Relaxed surfaces of ScLuRh4Mg4 (Cmmm)

Miller indices refer to the conventional cell with roughly a = 4.6 Å, b = 16.5 Å, c = 4.6 Å. A slab's termination, or an adsorbate's site, needn't be the most stable one. Unless it was free, the lattice is the bulk crystal's, which may come from another functional.

A (010) slab (1 Lu, 4 Mg, 4 Rh and 1 Sc atoms), relaxed in RPBE:
10
Lattice="4.6337 0 0 0 4.6354 0 0 0 21.561" pbc="T T F"
Mg 2.317 0 7.645
Mg 0 2.318 7.681
Rh 0 0 9.097
Rh 2.317 2.318 9.097
Lu 2.317 0 10.781
Sc 0 2.318 10.781
Rh 0 0 12.464
Rh 2.317 2.318 12.464
Mg 2.317 0 13.916
Mg 0 2.318 13.88

A (010) slab with CO added as an adsorbate (1 C, 2 Lu, 8 Mg, 1 O, 8 Rh and 2 Sc atoms), relaxed in RPBE with the first 12 atoms held:
22
Lattice="4.6337 4.6354 0 -4.6337 4.6354 0 0 0 21.561" pbc="T T F"
Mg 0 2.318 6.431
Mg -2.317 4.635 6.395
Mg 2.317 4.635 6.395
Mg 0 6.953 6.431
Rh 0 0 7.847
Rh -2.317 2.318 7.847
Rh 2.317 2.318 7.847
Rh 0 4.635 7.847
Sc 0 2.318 9.531
Lu -2.317 4.635 9.531
Lu 2.317 4.635 9.531
Sc 0 6.953 9.531
Rh 0 4.635 11.149
Rh -2.317 2.318 11.183
Rh 2.317 2.318 11.183
Rh 0 0 11.694
Mg 0 2.459 12.648
Mg 0 6.812 12.648
Mg -2.168 4.635 12.684
Mg 2.168 4.635 12.684
C 0 0 13.578
O 0 0 14.781

A (010) slab with CO added as an adsorbate (1 C, 2 Lu, 8 Mg, 1 O, 8 Rh and 2 Sc atoms), relaxed in RPBE with the first 12 atoms held:
22
Lattice="4.6337 4.6354 0 -4.6337 4.6354 0 0 0 21.561" pbc="T T F"
Mg 0 2.318 6.431
Mg -2.317 4.635 6.395
Mg 2.317 4.635 6.395
Mg 0 6.953 6.431
Rh 0 0 7.847
Rh -2.317 2.318 7.847
Rh 2.317 2.318 7.847
Rh 0 4.635 7.847
Sc 0 2.318 9.531
Lu -2.317 4.635 9.531
Lu 2.317 4.635 9.531
Sc 0 6.953 9.531
Rh -2.317 2.326 11.213
Rh -4.625 4.635 11.213
Rh -0.009 4.635 11.213
Rh -2.317 6.944 11.213
Mg 0 2.318 12.633
Mg 0 6.953 12.633
Mg -2.317 4.635 12.748
Mg 2.317 4.635 12.66
C -2.31 4.631 15.06
O -2.303 4.627 16.213

A (010) slab with CO added as an adsorbate (1 C, 2 Lu, 8 Mg, 1 O, 8 Rh and 2 Sc atoms), relaxed in RPBE with the first 12 atoms held:
22
Lattice="4.6337 4.6354 0 -4.6337 4.6354 0 0 0 21.561" pbc="T T F"
Mg 0 2.318 6.431
Mg -2.317 4.635 6.395
Mg 2.317 4.635 6.395
Mg 0 6.953 6.431
Rh 0 0 7.847
Rh -2.317 2.318 7.847
Rh 2.317 2.318 7.847
Rh 0 4.635 7.847
Sc 0 2.318 9.531
Lu -2.317 4.635 9.531
Lu 2.317 4.635 9.531
Sc 0 6.953 9.531
Rh 2.317 2.338 11.219
Rh -4.632 4.633 11.193
Rh -0.002 4.633 11.193
Rh -2.317 2.371 11.365
Mg 0.101 2.313 12.644
Mg -0.101 6.949 12.645
Mg 2.317 4.63 12.763
Mg -2.318 4.718 12.769
C 2.316 6.886 13.353
O -2.32 3.136 14.259

A (010) slab (2 Lu, 8 Mg, 8 Rh and 2 Sc atoms), relaxed in RPBE with the first 12 atoms held:
20
Lattice="4.6337 4.6354 0 -4.6337 4.6354 0 0 0 21.561" pbc="T T F"
Mg 0 2.318 6.431
Mg -2.317 4.635 6.395
Mg 2.317 4.635 6.395
Mg 0 6.953 6.431
Rh 0 0 7.847
Rh -2.317 2.318 7.847
Rh 2.317 2.318 7.847
Rh 0 4.635 7.847
Sc 0 2.318 9.531
Lu -2.317 4.635 9.531
Lu 2.317 4.635 9.531
Sc 0 6.953 9.531
Rh 0 0 11.219
Rh -2.317 2.318 11.219
Rh 2.317 2.318 11.219
Rh 0 4.635 11.219
Mg 0 2.318 12.638
Mg 0 6.953 12.638
Mg -2.316 4.635 12.675
Mg 2.316 4.635 12.675
